Crystal record: SnB2MoO6 (R-3)

This crystal was built from SnB2TiO6 (R-3; itself a constructed crystal) by replacing Ti by Mo.

Structure relaxed by r2SCAN in the program VASP. Also run on that structure: OFR2 (VASP). Relaxed separately: PBEsol (Quantum ESPRESSO) and the machine-learned potential MACE-MPA-0.

Computing times, on virtual CPUs of a shared Intel Xeon server
Method | k-points | One run
r2SCAN (VASP) | 8×8×8 | not given
r2SCAN (GPAW) | 8×8×8 | 11 min on 8 CPUs
PBEsol (Quantum ESPRESSO) | 8×8×8 | not given
OFR2 (VASP) | 8×8×8 | not given
HSE06 (VASP) | 5×5×5 | not given
MACE-MPA-0 | n/a | under 1 s on 1 CPU
PBEsol+DMFT (w2dynamics) | 8×8×8 | not given
One run is the wall time to compute the 10-atom cell from scratch, at fixed geometry with those k-points, plus any analysis of its bands, orbitals and charges, which differs between methods. DMFT's k-points and times are for primitive cells, which can have fewer atoms, and one run covers its bands and all the iterations of its loop.

r2SCAN tends to overstate a metal's moments. r2SCAN often misses the gap of magnetic compounds like this one. OFR2 is an orbital-free form of r2SCAN, made for metals, which takes the density's Laplacian in place of the kinetic energy density. The density of states is a broadened average over interpolated bands, and can be 20% or more from the value at the Fermi level itself. The spins were started parallel, and another order may lie lower.

The crystal is trigonal, R-3 (No. 148, hexagonal axes), with a = 4.942 Å, c = 16.351 Å. Its sites are B 6c (0, 0, 0.2617); O 18f (0.3668, 0.0819, 0.0732); Mo 3a (0, 0, 0); Sn 3b (0, 0, 1/2).

At 0 K, MACE-MPA-0 finds no imaginary vibration in a supercell of 80 atoms.

Formation energy (eV/atom): r2SCAN gives −2.095, PBEsol gives −1.953
Spin moment per atom (μB): r2SCAN gives 0.20, PBEsol gives 0.20, OFR2 gives 0.20
Volume per atom (Å³): r2SCAN gives 11.53, PBEsol gives 11.37, MACE-MPA-0 gives 11.92
Bulk modulus (GPa): MACE-MPA-0 gives 83
Density of states at E_F (states/eV per atom): r2SCAN gives 0.28, PBEsol gives 0.43, OFR2 gives 0.40

It has no band gap in r2SCAN, and the states at the Fermi level are mainly Mo d. Dynamical mean-field theory (PBEsol+DMFT in w2dynamics; U = 3.7 eV and J = 0.53 eV on Mo d; a static U of 8 eV on O p) describes the paramagnet at 600 K. Such results depend on U and J, and a gap is typically 0.6 eV off. The paramagnet is an insulator, whose states are 75% Mo d just below the gap and 80% just above. It has a gap of about 0.3 eV and unscreened d moments of up to 1.8 μB.